Relaxed structures: BaCa3Sn2Sb4

Hydrostatic pressure was applied to BaCa3Sn2Sb4. The atoms and the lattice relaxed at each pressure.

BaCa3Sn2Sb4 (C2), relaxed in r2SCAN (VASP):
{"group": "C2", "cell": {"a": 8.689, "b": 9.402, "c": 8.669, "beta": 117.63}, "sites": [["Ba", "2a", 0, 0.2847, 0], ["Ca", "2a", 0, 0.7167, 0], ["Ca", "2b", 0, 0.2249, 0.5], ["Ca", "2b", 0, 0.7776, 0.5], ["Sb", "4c", 0.1317, 0.997, 0.8359], ["Sb", "4c", 0.1637, 0.5082, 0.367], ["Sn", "4c", 0.232, 0.4928, 0.7635]]}

BaCa3Sn2Sb4 (C2), at 1 GPa, relaxed in r2SCAN (VASP):
{"group": "C2", "cell": {"a": 8.628, "b": 9.323, "c": 8.613, "beta": 117.7}, "sites": [["Ba", "2a", 0, 0.2853, 0], ["Ca", "2a", 0, 0.7163, 0], ["Ca", "2b", 0, 0.2255, 0.5], ["Ca", "2b", 0, 0.777, 0.5], ["Sb", "4c", 0.1303, 0.997, 0.8352], ["Sb", "4c", 0.1648, 0.5082, 0.3681], ["Sn", "4c", 0.2319, 0.4928, 0.7641]]}

BaCa3Sn2Sb4 (C2), at 1 GPa, relaxed in PBEsol (VASP):
{"group": "C2", "cell": {"a": 8.518, "b": 9.176, "c": 8.509, "beta": 117.64}, "sites": [["Ba", "2a", 0, 0.2876, 0], ["Ca", "2a", 0, 0.7146, 0], ["Ca", "2b", 0, 0.2269, 0.5], ["Ca", "2b", 0, 0.7757, 0.5], ["Sb", "4c", 0.125, 0.9969, 0.8326], ["Sb", "4c", 0.1684, 0.5075, 0.372], ["Sn", "4c", 0.2304, 0.4933, 0.767]]}

BaCa3Sn2Sb4 (C2), at 2 GPa, relaxed in r2SCAN (VASP):
{"group": "C2", "cell": {"a": 8.574, "b": 9.249, "c": 8.56, "beta": 117.76}, "sites": [["Ba", "2a", 0, 0.2858, 0], ["Ca", "2a", 0, 0.7159, 0], ["Ca", "2b", 0, 0.2261, 0.5], ["Ca", "2b", 0, 0.7765, 0.5], ["Sb", "4c", 0.1289, 0.9969, 0.8346], ["Sb", "4c", 0.1658, 0.5083, 0.3691], ["Sn", "4c", 0.2316, 0.4927, 0.7648]]}

BaCa3Sn2Sb4 (C2), at 2 GPa, relaxed in PBEsol (VASP):
{"group": "C2", "cell": {"a": 8.466, "b": 9.104, "c": 8.46, "beta": 117.74}, "sites": [["Ba", "2a", 0, 0.2883, 0], ["Ca", "2a", 0, 0.7142, 0], ["Ca", "2b", 0, 0.2279, 0.5], ["Ca", "2b", 0, 0.7746, 0.5], ["Sb", "4c", 0.1229, 0.9969, 0.8311], ["Sb", "4c", 0.1702, 0.5074, 0.3738], ["Sn", "4c", 0.2295, 0.4932, 0.7685]]}

BaCa3Sn2Sb4 (C2), at 4 GPa, relaxed in r2SCAN (VASP):
{"group": "C2", "cell": {"a": 8.478, "b": 9.122, "c": 8.47, "beta": 117.89}, "sites": [["Ba", "2a", 0, 0.2869, 0], ["Ca", "2a", 0, 0.715, 0], ["Ca", "2b", 0, 0.2275, 0.5], ["Ca", "2b", 0, 0.7752, 0.5], ["Sb", "4c", 0.1259, 0.9968, 0.8329], ["Sb", "4c", 0.1683, 0.5082, 0.3715], ["Sn", "4c", 0.2305, 0.4927, 0.7665]]}

BaCa3Sn2Sb4 (C2), at 4 GPa, relaxed in PBEsol (VASP):
{"group": "C2", "cell": {"a": 8.372, "b": 8.974, "c": 8.372, "beta": 117.9}, "sites": [["Ba", "2a", 0, 0.2896, 0], ["Ca", "2a", 0, 0.7133, 0], ["Ca", "2b", 0, 0.2299, 0.5], ["Ca", "2b", 0, 0.7725, 0.5], ["Sb", "4c", 0.1188, 0.9968, 0.8285], ["Sb", "4c", 0.1737, 0.5073, 0.3771], ["Sn", "4c", 0.2275, 0.4932, 0.7712]]}
